Relaxed surfaces of Nd2Rh3Al9 (Cmcm)

Miller indices refer to the conventional cell with roughly a = 13.0 Å, b = 7.6 Å, c = 9.5 Å. A slab's termination, or an adsorbate's site, needn't be the most stable one. Unless it was free, the lattice is the bulk crystal's, which may come from another functional.

A (001) slab (36 Al, 8 Nd and 12 Rh atoms), relaxed in PBEsol with the first 28 atoms held:
56
Lattice="7.5439 0 0 -3.6892 6.5803 0 0 0 32.8737" pbc="T T F"
Nd 2.458 0.035 12.519
Nd -1.172 2.161 12.519
Al 3.315 2.966 12.519
Al 0.966 4.342 12.519
Al 3.354 5.726 12.519
Al 5.079 4.372 14.199
Al 1.33 6.568 14.199
Al 1.285 2.194 14.47
Rh 0 0 14.898
Rh 3.849 2.164 14.898
Rh 0.006 4.416 14.898
Al 2.57 4.386 15.326
Al 2.525 0.012 15.597
Al -1.224 2.208 15.597
Al 0.501 0.855 17.277
Al 2.888 2.238 17.277
Al 0.54 3.614 17.277
Nd 5.027 4.419 17.277
Nd 1.396 6.546 17.277
Al 2.525 0.012 18.958
Al -1.224 2.208 18.958
Al 2.57 4.386 19.228
Rh 0 0 19.656
Rh 3.849 2.164 19.656
Rh 0.006 4.416 19.656
Al 1.285 2.194 20.085
Al 5.079 4.372 20.355
Al 1.33 6.568 20.355
Nd 5.04 4.403 7.602
Nd 1.375 6.549 7.602
Al 0.494 0.844 7.76
Al 2.867 2.213 7.831
Al 0.528 3.583 7.831
Al 6.303 2.191 9.444
Al -1.171 6.569 9.444
Al 2.576 4.398 9.673
Rh 3.867 2.162 10.174
Rh -0.005 4.431 10.174
Rh 3.844 6.562 10.158
Al 1.286 2.196 10.535
Al 5.075 4.37 10.793
Al 1.33 6.564 10.793
Nd 2.464 0.028 22.05
Nd -1.18 2.163 22.05
Al 3.325 2.986 22.017
Al 0.978 4.361 22.017
Al 3.348 5.715 22.038
Al 5.019 0 23.943
Al -2.454 4.378 23.943
Al 1.289 2.201 24.049
Rh 0.021 0.035 24.303
Rh 3.826 2.165 24.311
Rh 0.017 4.396 24.311
Al 2.576 4.397 24.68
Al 6.304 2.193 25.071
Al -1.17 6.571 25.071

A (100) slab (36 Al, 8 Nd and 12 Rh atoms), relaxed in PBEsol:
56
Lattice="7.6263 0 0 0 9.5171 0 0 0 26.4834" pbc="T T F"
Nd 5.166 2.379 7.707
Nd 2.46 7.138 7.707
Al 2.499 0.741 7.834
Al 2.499 4.017 7.834
Al 5.127 5.5 7.834
Al 5.127 8.776 7.834
Rh 0 0 7.916
Rh 0 4.759 7.916
Al 0.411 2.379 8.633
Al 7.215 7.138 8.633
Rh 3.813 0 10.02
Al 6.335 0.454 9.987
Al 2.892 2.379 9.955
Al 6.335 4.305 9.987
Rh 3.813 4.759 10.02
Al 1.291 5.212 9.987
Al 4.735 7.138 9.955
Al 1.291 9.063 9.987
Al 0.447 2.379 11.393
Al 7.179 7.138 11.393
Nd 5.1 2.379 12.065
Nd 2.527 7.138 12.065
Rh 0 0 12.203
Al 2.532 0.706 12.163
Al 2.532 4.053 12.163
Rh 0 4.759 12.203
Al 5.094 5.465 12.163
Al 5.094 8.811 12.163
Rh 3.813 0 14.281
Al 6.345 0.706 14.32
Al 6.345 4.053 14.32
Rh 3.813 4.759 14.281
Al 1.281 5.465 14.32
Al 1.281 8.811 14.32
Nd 1.287 2.379 14.418
Nd 6.34 7.138 14.418
Al 4.261 2.379 15.09
Al 3.366 7.138 15.09
Rh 0 0 16.463
Al 2.522 0.454 16.496
Al 6.705 2.379 16.528
Al 2.522 4.305 16.496
Rh 0 4.759 16.463
Al 5.104 5.212 16.496
Al 0.921 7.138 16.528
Al 5.104 9.063 16.496
Al 4.225 2.379 17.851
Al 3.402 7.138 17.851
Rh 3.813 0 18.567
Al 6.312 0.741 18.649
Al 6.312 4.017 18.649
Rh 3.813 4.759 18.567
Al 1.314 5.5 18.649
Al 1.314 8.776 18.649
Nd 1.353 2.379 18.776
Nd 6.274 7.138 18.776

A (110) slab (36 Al, 8 Nd and 12 Rh atoms), relaxed in PBEsol with the first 20 atoms held:
56
Lattice="7.5439 0 0 0 9.5171 0 0 0 27.3741" pbc="T T F"
Al 7.17 2.379 11.581
Al 4.394 7.138 12.229
Rh 3.861 0 13.031
Al 1.39 0.699 12.987
Al 4.821 2.379 12.957
Al 1.39 4.06 12.987
Rh 3.861 4.759 13.031
Al 6.424 5.187 13.001
Nd 1.337 7.138 13.034
Al 6.424 9.089 13.001
Al 7.209 2.379 14.34
Rh 0.166 0 15.195
Al 5.184 0.699 15.183
Nd 2.624 2.379 15.23
Al 5.184 4.06 15.183
Rh 0.166 4.759 15.195
Al 2.691 5.457 15.207
Nd 5.251 7.138 15.16
Al 2.691 8.818 15.207
Al 0.666 7.138 16.05
Al 3.305 2.379 7.874
Nd 1.449 7.138 8.429
Nd 6.264 2.379 8.55
Rh 3.869 0.082 8.747
Al 1.354 0.677 8.67
Al 1.354 4.081 8.67
Rh 3.869 4.676 8.747
Al 6.343 5.468 8.662
Al 6.343 8.808 8.662
Al 4.341 7.138 9.353
Al 5.163 0.476 10.833
Nd 2.67 2.379 10.827
Al 5.163 4.283 10.833
Rh 0.175 4.762 10.815
Al 2.632 5.492 10.809
Al 6.787 7.138 10.815
Al 2.632 8.784 10.809
Rh 0.175 9.513 10.815
Rh 4.009 0.006 17.313
Rh 4.009 4.752 17.313
Al 1.449 0.378 17.356
Nd 6.545 2.379 17.36
Al 1.449 4.38 17.356
Al 6.448 5.503 17.428
Al 6.448 8.773 17.428
Al 3.091 7.138 17.488
Al 3.533 2.379 18.165
Al 0.796 7.138 18.985
Rh 0.162 0.023 19.458
Rh 0.162 4.736 19.458
Al 5.243 0.748 19.575
Al 1.111 2.379 19.605
Al 5.243 4.011 19.575
Al 2.701 5.044 19.593
Al 2.701 9.232 19.593
Nd 5.217 7.138 19.79

A (310) slab (54 Al, 12 Nd and 18 Rh atoms), relaxed in PBEsol:
84
Lattice="9.5171 0 0 0 13.1617 0 0 0 25.6912" pbc="T T F"
Nd 2.379 0.299 7.739
Nd 2.379 4.458 7.896
Al 5.526 0.028 8.019
Al 8.75 0.028 8.019
Al 5.482 4.291 8.02
Al 8.794 4.291 8.02
Al 4.836 8.742 7.966
Al 9.44 8.742 7.966
Al 7.138 10.991 8.311
Al 2.379 7.48 8.528
Al 2.379 10.307 8.583
Rh 0.084 2.113 9.009
Rh 4.674 2.113 9.009
Rh 0.081 6.519 9.057
Rh 4.678 6.519 9.057
Rh 4.77 10.972 9.086
Rh 9.505 10.972 9.086
Al 7.138 5.847 9.35
Al 7.138 2.721 9.379
Al 2.379 2.262 10.03
Nd 7.138 8.707 10.214
Al 0.741 13.09 10.323
Al 4.018 13.09 10.323
Al 0.548 4.342 10.367
Al 4.211 4.342 10.367
Al 0.765 8.728 10.426
Al 3.993 8.728 10.426
Nd 7.138 13.14 10.539
Al 5.16 2.142 11.534
Al 9.115 2.142 11.534
Al 5.453 6.49 11.529
Al 8.823 6.49 11.529
Nd 2.379 6.466 11.574
Al 5.422 10.859 11.563
Al 8.854 10.859 11.563
Nd 2.379 10.929 11.731
Al 7.138 4.259 11.853
Al 2.379 0.816 12.335
Al 2.379 3.54 12.427
Rh 4.762 8.641 12.819
Rh 9.514 8.641 12.819
Rh 0 13.067 12.846
Rh 4.759 13.067 12.846
Rh 0.004 4.331 12.873
Rh 4.755 4.331 12.873
Al 7.138 9.432 13.264
Al 7.138 12.156 13.356
Al 2.379 8.712 13.838
Nd 7.138 2.043 13.96
Al 0.664 2.113 14.128
Al 4.095 2.113 14.128
Nd 7.138 6.506 14.117
Al 0.694 6.482 14.162
Al 4.065 6.482 14.162
Al 0.402 10.83 14.157
Al 4.357 10.83 14.157
Nd 2.379 12.993 15.152
Al 5.524 4.243 15.265
Al 8.752 4.243 15.265
Al 5.307 8.629 15.324
Al 8.969 8.629 15.324
Al 5.5 13.044 15.368
Al 8.776 13.044 15.368
Nd 2.379 4.265 15.477
Al 7.138 10.71 15.661
Al 2.379 7.125 16.341
Al 2.379 10.251 16.312
Rh 0.012 2 16.605
Rh 4.747 2 16.605
Rh 4.839 6.453 16.634
Rh 9.436 6.453 16.634
Rh 4.843 10.859 16.682
Rh 9.433 10.859 16.682
Al 7.138 2.665 17.108
Al 7.138 5.492 17.163
Al 2.379 1.98 17.38
Al 0.077 4.23 17.725
Al 4.682 4.23 17.725
Al 0.723 8.681 17.671
Al 4.035 8.681 17.671
Al 0.768 12.944 17.672
Al 3.991 12.944 17.672
Nd 7.138 8.514 17.795
Nd 7.138 12.672 17.952

A (001) slab (72 Al, 16 Nd and 24 Rh atoms), relaxed in PBEsol:
112
Lattice="7.6263 0 0 0 13.0186 0 0 0 34.5542" pbc="T T F"
Nd 6.389 2.005 7.748
Nd 6.389 11.013 7.748
Al 1.037 0 7.788
Al 3.382 1.31 7.988
Al 3.382 11.709 7.988
Al 1.27 2.248 9.399
Al 1.27 10.771 9.399
Al 5.111 4.375 9.479
Al 5.111 8.643 9.479
Al 1.265 6.509 9.788
Al 5.11 0 9.857
Rh 7.611 0 10.179
Rh 3.852 2.252 10.195
Rh 7.589 4.283 10.171
Rh 7.589 8.735 10.171
Rh 3.852 10.766 10.195
Rh 3.841 6.509 10.275
Al 2.503 0 10.541
Al 2.524 4.349 10.625
Al 6.38 6.509 10.567
Al 2.524 8.67 10.625
Al 6.363 2.196 10.857
Al 6.363 10.822 10.857
Al 6.668 0 12.529
Al 4.248 1.365 12.534
Nd 1.305 2.132 12.5
Nd 5.048 4.437 12.537
Al 0.418 5.147 12.513
Al 2.757 6.509 12.535
Al 0.418 7.871 12.513
Nd 5.048 8.582 12.537
Nd 1.305 10.886 12.5
Al 4.248 11.654 12.534
Al 6.351 2.184 14.19
Al 2.508 4.351 14.232
Al 2.508 8.668 14.232
Al 6.351 10.834 14.19
Al 2.536 0 14.476
Al 6.356 6.509 14.474
Rh 0.005 0 14.882
Rh 3.808 2.227 14.89
Rh 7.619 4.286 14.902
Rh 3.804 6.509 14.917
Rh 7.619 8.733 14.902
Rh 3.808 10.792 14.89
Al 5.088 0 15.318
Al 1.257 6.509 15.37
Al 1.28 2.176 15.591
Al 5.092 4.337 15.604
Al 5.092 8.682 15.604
Al 1.28 10.842 15.591
Al 0.982 0 17.266
Al 3.386 1.363 17.269
Nd 6.346 2.103 17.262
Nd 2.533 4.406 17.292
Al 7.199 5.146 17.286
Al 4.795 6.509 17.288
Al 7.199 7.873 17.286
Nd 2.533 8.613 17.292
Nd 6.346 10.915 17.262
Al 3.386 11.655 17.269
Al 1.279 2.173 18.95
Al 5.093 4.333 18.964
Al 5.093 8.685 18.964
Al 1.279 10.846 18.95
Al 5.07 0 19.184
Al 1.275 6.509 19.236
Rh 7.617 0 19.637
Rh 3.806 2.224 19.652
Rh 7.621 4.283 19.664
Rh 3.818 6.509 19.672
Rh 7.621 8.736 19.664
Rh 3.806 10.795 19.652
Al 2.543 0 20.08
Al 6.349 6.509 20.078
Al 6.321 2.159 20.322
Al 6.321 10.86 20.322
Al 2.538 4.325 20.365
Al 2.538 8.694 20.365
Al 6.571 0 22.019
Al 4.231 1.362 22.042
Nd 1.235 2.072 22.017
Al 0.435 5.145 22.02
Al 2.854 6.509 22.025
Al 0.435 7.874 22.02
Nd 1.235 10.946 22.017
Al 4.231 11.657 22.042
Nd 5.118 4.377 22.054
Nd 5.118 8.642 22.054
Al 2.55 4.313 23.697
Al 2.55 8.705 23.697
Al 6.337 2.161 23.93
Al 6.337 10.858 23.93
Al 2.567 0 23.987
Al 6.316 6.509 24.013
Rh 0.027 0 24.279
Rh 3.776 2.226 24.383
Rh 0.039 4.257 24.36
Rh 3.797 6.509 24.375
Rh 0.039 8.762 24.36
Rh 3.776 10.792 24.383
Al 1.297 6.509 24.697
Al 5.078 0 24.766
Al 1.298 2.134 25.075
Al 1.298 10.884 25.075
Al 5.083 4.261 25.155
Al 5.083 8.757 25.155
Al 7.196 5.2 26.567
Al 7.196 7.819 26.567
Nd 2.576 4.504 26.806
Al 4.85 6.509 26.767
Nd 2.576 8.515 26.806
